Relaxed structures from a DFT study of one Ga atom on free-standing graphene with a six-atom hole (one ring) whose 6 rim atoms each carry one H

They can include metastable forms and reference structures, such as a clean host or a free molecule. Learned potentials proposed many of the starting structures, and made any amorphous part.

A slab (C66GaH6), relaxed in r2SCAN+rVV10:
73
Lattice="14.7285 0 0 -7.3642 12.7552 0 0 0 14" pbc="T T F"
H 1.594 0.896 5.848
H -0.016 1.831 5.804
C 2.481 1.43 6.149
C 2.471 2.844 6.125
C -0.001 2.864 6.113
C 1.229 3.562 6.11
C -1.227 3.544 6.229
C 3.691 3.553 6.242
C 1.232 4.973 6.226
C 3.681 0.71 6.28
H 13.159 0.909 6.339
C 4.906 1.412 6.325
C 12.222 1.442 6.32
C 4.911 2.835 6.3
C 9.813 2.832 6.343
C 12.257 2.831 6.28
C 6.135 3.542 6.338
C 11.035 3.546 6.319
C -1.231 4.955 6.291
C 3.686 4.967 6.274
C 6.137 4.957 6.347
C 11.04 4.96 6.339
C -2.461 5.664 6.339
C 0 5.671 6.278
C 2.459 5.676 6.269
C 4.909 5.67 6.332
C -0.001 7.084 6.326
C 2.456 7.087 6.325
C 1.225 7.794 6.338
C -3.678 12.031 6.346
C 6.135 0.702 6.362
C 8.584 0.705 6.365
C 11.043 0.718 6.356
C 7.359 1.412 6.363
C 9.809 1.418 6.351
C 7.361 2.832 6.357
C 8.582 3.542 6.357
C 8.586 4.956 6.366
C 7.36 5.662 6.373
C 9.814 5.667 6.367
C -2.457 7.079 6.364
C 4.907 7.081 6.367
C 7.362 7.08 6.399
C 9.819 7.078 6.391
C -3.682 7.787 6.388
C -1.228 7.791 6.358
C 3.679 7.79 6.363
C 6.135 7.785 6.403
C 8.588 7.784 6.414
C -3.677 9.204 6.397
C -1.225 9.203 6.373
C 1.223 9.205 6.364
C 3.674 9.205 6.391
C 6.144 9.198 6.438
C 8.579 9.198 6.445
C -4.9 9.923 6.423
C -2.454 9.914 6.382
C -0.001 9.914 6.37
C 2.45 9.916 6.38
C 4.894 9.921 6.424
C -4.863 11.306 6.404
C -2.448 11.329 6.366
C 0 11.333 6.371
C 2.447 11.33 6.382
C 4.857 11.305 6.423
H 5.789 11.844 6.443
H -5.791 11.852 6.442
C -1.225 12.042 6.365
C 1.22 12.042 6.372
C 3.677 12.029 6.391
C 7.361 9.859 6.47
H 7.362 10.935 6.506
Ga 1.261 2.258 8.196

A slab (C66GaH6, net moment 1 μB), relaxed in r2SCAN+rVV10:
73
Lattice="14.7285 0 0 -7.3642 12.7552 0 0 0 14" pbc="T T F"
H 1.582 0.911 5.798
H -0.042 1.848 5.798
C 2.464 1.443 6.119
C -0.019 2.876 6.124
C 2.453 2.857 6.118
C 1.211 3.574 6.122
C 3.668 0.723 6.248
C 3.675 3.564 6.236
C 1.213 4.986 6.242
C 4.889 1.424 6.309
C 4.893 2.849 6.291
C 12.241 2.845 6.324
C -1.244 3.559 6.26
C 6.119 3.555 6.342
C -1.247 4.968 6.32
C 3.669 4.98 6.282
C -0.016 5.683 6.299
C 2.442 5.688 6.285
C 4.893 5.682 6.345
C -0.017 7.097 6.348
C 2.439 7.099 6.348
C -2.464 11.342 6.349
C -3.693 12.044 6.31
C 6.12 0.715 6.358
C 8.568 0.719 6.397
C 11.028 0.733 6.413
H 13.146 0.925 6.405
C 7.344 1.424 6.378
C 9.794 1.432 6.396
C 12.208 1.455 6.378
C 7.345 2.846 6.371
C 9.797 2.846 6.382
C 8.566 3.555 6.383
C 11.019 3.558 6.359
C 6.12 4.97 6.358
C 8.569 4.97 6.387
C 11.024 4.975 6.37
C -2.477 5.678 6.367
C 7.345 5.674 6.388
C 9.799 5.681 6.389
C -2.474 7.093 6.381
C 4.889 7.094 6.388
C 7.346 7.094 6.414
C 9.802 7.092 6.402
C -3.697 7.8 6.395
C -1.243 7.805 6.375
C 1.208 7.806 6.362
C 3.663 7.802 6.39
C 6.119 7.798 6.425
C 8.573 7.798 6.421
C -3.693 9.218 6.389
C -1.24 9.216 6.382
C 1.206 9.219 6.392
C 3.658 9.219 6.428
C 8.563 9.213 6.441
C -4.915 9.938 6.402
C -2.47 9.928 6.376
C -0.016 9.927 6.388
C 2.435 9.929 6.418
C -4.88 11.321 6.36
C -0.015 11.347 6.388
C 2.431 11.344 6.427
H -5.808 11.867 6.38
C 3.661 12.043 6.448
C -1.24 12.055 6.363
C 1.205 12.056 6.405
C 6.128 9.212 6.466
C 4.878 9.933 6.467
C 7.346 9.873 6.48
H 7.347 10.948 6.517
C 4.841 11.319 6.483
H 5.772 11.858 6.514
Ga 1.251 2.223 8.202

A slab (C66GaH6, net moment 1 μB), relaxed in r2SCAN+rVV10:
73
Lattice="14.7285 0 0 -7.3642 12.7552 0 0 0 14" pbc="T T F"
H 1.578 0.953 5.794
H -5.79 11.837 5.828
C 3.698 0.732 6.122
C 2.477 1.448 6.125
C -4.884 11.335 6.125
C -3.666 12.054 6.126
C 4.921 1.437 6.241
C -2.442 11.348 6.241
C 6.145 0.723 6.286
C 7.365 1.432 6.349
C 4.911 2.849 6.296
C 2.456 2.852 6.257
C 1.218 3.572 6.32
C 3.675 3.558 6.316
C 6.135 3.557 6.347
C -3.688 9.227 6.317
C -1.228 9.228 6.346
C 8.581 9.214 6.323
C -4.906 9.936 6.258
C -2.453 9.937 6.297
C 0.001 11.354 6.348
C -1.219 12.062 6.284
C 8.586 0.723 6.394
C 9.811 1.436 6.433
H 0.007 1.829 6.394
C -0.002 2.906 6.372
C 7.362 2.851 6.363
C 9.814 2.85 6.421
C -1.217 3.566 6.412
C 8.584 3.56 6.393
C 11.037 3.561 6.429
C -1.23 4.984 6.396
C 1.225 4.987 6.357
C 3.676 4.978 6.364
C 6.135 4.973 6.375
C 8.586 4.971 6.389
C 11.04 4.979 6.406
C -2.46 5.69 6.399
C -0.004 5.689 6.382
C 2.454 5.691 6.368
C 4.903 5.684 6.382
C 7.359 5.676 6.385
C 9.817 5.682 6.39
C -2.461 7.102 6.381
C -0.005 7.109 6.384
C 2.453 7.104 6.39
C 4.904 7.096 6.4
C 7.36 7.097 6.382
C 9.818 7.095 6.369
C -3.688 7.808 6.365
C -1.229 7.813 6.375
C 1.222 7.815 6.389
C 3.676 7.807 6.406
C 6.135 7.801 6.398
C 8.589 7.799 6.358
C 1.221 9.226 6.392
C 3.673 9.225 6.429
C 6.146 9.219 6.416
C -0.002 9.935 6.361
C 2.451 9.936 6.42
C 7.362 9.879 6.374
H 7.371 10.956 6.395
C 2.448 11.35 6.432
C 1.222 12.063 6.393
C 11.039 0.736 6.477
H 13.154 0.925 6.524
C 12.222 1.463 6.491
C 12.258 2.845 6.451
C 4.894 9.941 6.454
C 4.858 11.324 6.498
H 5.79 11.861 6.54
C 3.676 12.05 6.477
Ga 2.557 0.06 8.206

A slab (C66GaH6), relaxed in r2SCAN+rVV10:
73
Lattice="14.7285 0 0 -7.3642 12.7552 0 0 0 14" pbc="T T F"
H 7.398 10.951 5.812
H 5.782 11.885 5.823
C 6.15 9.22 6.105
C 4.907 9.938 6.11
C 7.38 9.918 6.119
C 4.896 11.351 6.127
C 6.146 7.809 6.227
C 3.687 9.229 6.235
C 11.057 0.752 6.331
C 4.922 5.696 6.343
C 7.379 5.699 6.338
C 2.469 7.112 6.349
C 4.919 7.107 6.274
C 7.379 7.112 6.286
C 3.692 7.815 6.278
C 8.609 7.828 6.306
C 8.605 9.24 6.25
C 2.467 9.948 6.299
C -4.88 9.953 6.321
C 2.472 11.371 6.319
C 3.697 12.073 6.262
C 6.158 0.74 6.413
C 8.603 0.741 6.374
H 13.171 0.931 6.414
C 7.378 1.449 6.395
C 4.931 1.453 6.437
C 9.826 1.453 6.363
C 12.242 1.476 6.388
C 4.928 2.867 6.425
C 7.379 2.869 6.39
C 9.833 2.868 6.385
C 12.278 2.859 6.425
C 3.704 3.578 6.438
C 6.155 3.578 6.393
C 8.603 3.579 6.383
C 11.055 3.578 6.401
C -1.21 4.998 6.437
C 1.244 4.998 6.441
C 3.7 4.993 6.395
C 6.154 4.989 6.356
C 8.606 4.992 6.369
C 11.06 4.996 6.4
C -2.44 5.705 6.41
C 0.016 5.703 6.428
C 2.472 5.702 6.397
C 9.835 5.703 6.377
C -2.436 7.116 6.393
C 0.018 7.121 6.399
C 9.839 7.119 6.358
C -3.662 7.823 6.367
C -1.208 7.827 6.394
C 1.241 7.825 6.365
C -3.657 9.238 6.359
C -1.204 9.241 6.39
C 1.244 9.241 6.35
C -2.435 9.951 6.388
C 0.017 9.951 6.381
C -4.845 11.342 6.379
C -2.431 11.365 6.406
C 0.019 11.371 6.389
H -5.782 11.874 6.399
C -3.666 12.064 6.424
C -1.206 12.078 6.408
C 1.243 12.081 6.37
C 3.702 0.753 6.464
C 2.521 1.478 6.508
H 0.015 1.848 6.544
C 0.017 2.924 6.506
C 2.485 2.863 6.487
C -1.201 3.584 6.464
C 1.234 3.585 6.487
H 1.591 0.939 6.55
Ga 6.095 10.537 8.188

A slab (C66GaH6, net moment 1 μB), relaxed in r2SCAN+rVV10:
73
Lattice="14.7285 0 0 -7.3642 12.7552 0 0 0 14" pbc="T T F"
H 7.364 10.949 5.796
H 5.744 11.887 5.818
C 6.115 9.222 6.119
C 4.874 9.939 6.127
C 7.346 9.92 6.116
C 4.863 11.354 6.135
C 6.114 7.81 6.236
C 3.652 9.232 6.246
C 8.571 9.237 6.245
C 11.02 0.752 6.337
C 4.888 5.697 6.343
C 7.344 5.699 6.342
C 2.435 7.113 6.349
C 4.885 7.108 6.282
C 7.343 7.113 6.291
C 3.658 7.816 6.286
C 8.574 7.829 6.308
C -3.692 9.237 6.347
C 2.434 9.947 6.305
C -4.913 9.951 6.304
C -4.88 11.341 6.349
C 2.438 11.371 6.327
C 3.66 12.073 6.271
C 6.123 0.74 6.398
C 8.567 0.741 6.374
C 3.666 0.753 6.427
H 13.134 0.928 6.423
C 7.343 1.449 6.389
C 4.896 1.452 6.412
C 9.791 1.453 6.367
C 12.206 1.475 6.392
C 4.892 2.866 6.407
C 7.343 2.869 6.387
C 9.797 2.868 6.389
C 12.242 2.858 6.423
C 3.669 3.577 6.417
C 6.121 3.577 6.386
C 8.567 3.58 6.386
C 11.02 3.577 6.403
C -1.245 4.998 6.431
C 1.208 4.997 6.426
C 3.664 4.994 6.385
C 6.119 4.989 6.356
C 8.57 4.991 6.373
C 11.024 4.996 6.402
C -2.475 5.704 6.409
C -0.018 5.702 6.42
C 2.438 5.702 6.388
C 9.801 5.703 6.38
C -2.472 7.115 6.39
C -0.018 7.121 6.395
C 9.804 7.118 6.359
C -3.697 7.821 6.364
C -1.242 7.826 6.39
C 1.207 7.825 6.365
C -1.239 9.241 6.383
C 1.208 9.241 6.352
C -0.018 9.949 6.377
C -2.47 9.95 6.374
C -2.467 11.364 6.384
C -0.017 11.371 6.383
H -5.818 11.872 6.364
C -3.701 12.063 6.391
C -1.241 12.077 6.393
C 1.207 12.081 6.371
H 1.555 0.937 6.491
C 2.486 1.476 6.462
H -0.02 1.847 6.517
C -0.019 2.923 6.484
C 2.449 2.862 6.455
C -1.236 3.583 6.454
C 1.2 3.584 6.463
Ga 6.082 10.562 8.204

A slab (C66GaH6, net moment 1 μB), relaxed in r2SCAN+rVV10:
73
Lattice="14.7285 0 0 -7.3642 12.7552 0 0 0 14" pbc="T T F"
Ga 4.827 12.696 5.796
H 1.596 0.895 7.508
C 2.529 1.432 7.547
C -4.834 11.293 7.523
H -5.767 11.83 7.485
C -3.653 12.019 7.549
C 3.711 0.706 7.558
C 6.165 0.693 7.633
C 4.939 1.406 7.601
C 2.493 2.815 7.59
C 4.936 2.82 7.612
C 1.241 3.537 7.628
C 3.713 3.531 7.607
C 6.166 3.529 7.632
C 3.711 4.948 7.62
C 6.164 4.941 7.627
C 8.615 4.943 7.638
C 1.252 4.954 7.636
C 7.392 5.646 7.624
C 0.027 5.659 7.646
C 2.483 5.66 7.625
C 4.934 5.651 7.625
C 9.848 5.654 7.631
C -2.43 7.074 7.626
C 0.028 7.079 7.635
C 2.484 7.072 7.631
C 4.933 7.065 7.634
C 7.391 7.066 7.617
C 9.847 7.066 7.607
C -3.653 7.777 7.604
C -1.199 7.784 7.627
C 1.252 7.782 7.638
C 3.711 7.777 7.638
C 6.162 7.769 7.638
C 8.616 7.771 7.602
C -3.65 9.194 7.581
C -1.197 9.196 7.621
C 8.604 9.189 7.582
C -4.87 9.91 7.554
C -2.427 9.905 7.594
C 0.025 9.905 7.649
C 7.389 9.85 7.615
H 7.379 10.927 7.59
C -2.425 11.32 7.588
C -1.199 12.033 7.628
C 8.606 0.694 7.73
C 7.385 1.402 7.673
H 0.018 1.8 7.653
C 7.388 2.821 7.66
C 9.84 2.819 7.721
C 0.025 2.877 7.67
C -1.194 3.542 7.713
C 8.614 3.528 7.671
C 11.074 3.529 7.705
C 11.074 4.948 7.655
C -1.202 4.956 7.672
C -2.431 5.66 7.653
C 1.252 9.198 7.66
C 3.712 9.197 7.679
C 6.169 9.183 7.668
C 2.476 9.906 7.703
C 4.931 9.904 7.734
C 0.022 11.324 7.664
C 1.243 12.033 7.724
C 9.829 1.408 7.773
C 12.293 2.82 7.767
C 2.466 11.319 7.761
C 11.053 0.702 7.884
C 12.27 1.421 7.892
C 4.912 11.308 7.869
C 3.69 12.024 7.879
H 13.176 0.915 8.184
H 5.811 11.8 8.204
